Relaxed crystal structures

CaSn3Te4 (R-3m), relaxed in r2SCAN+rVV10:
{"group": "R-3m", "cell": {"a": 4.488, "c": 44.171}, "sites": [["Ca", "3a", 0, 0, 0], ["Sn", "3b", 0, 0, 0.5], ["Sn", "6c", 0, 0, 0.2492], ["Te", "6c", 0, 0, 0.1253], ["Te", "6c", 0, 0, 0.375]]}

La2SnTe (I41/amd), relaxed in r2SCAN+rVV10:
{"group": "I4_1/amd", "origin": 2, "cell": {"a": 6.514, "c": 13.108}, "sites": [["Sn", "4a", 0, 0.75, 0.125], ["Te", "4b", 0, 0.25, 0.375], ["La", "8e", 0, 0.25, 0.1217]]}
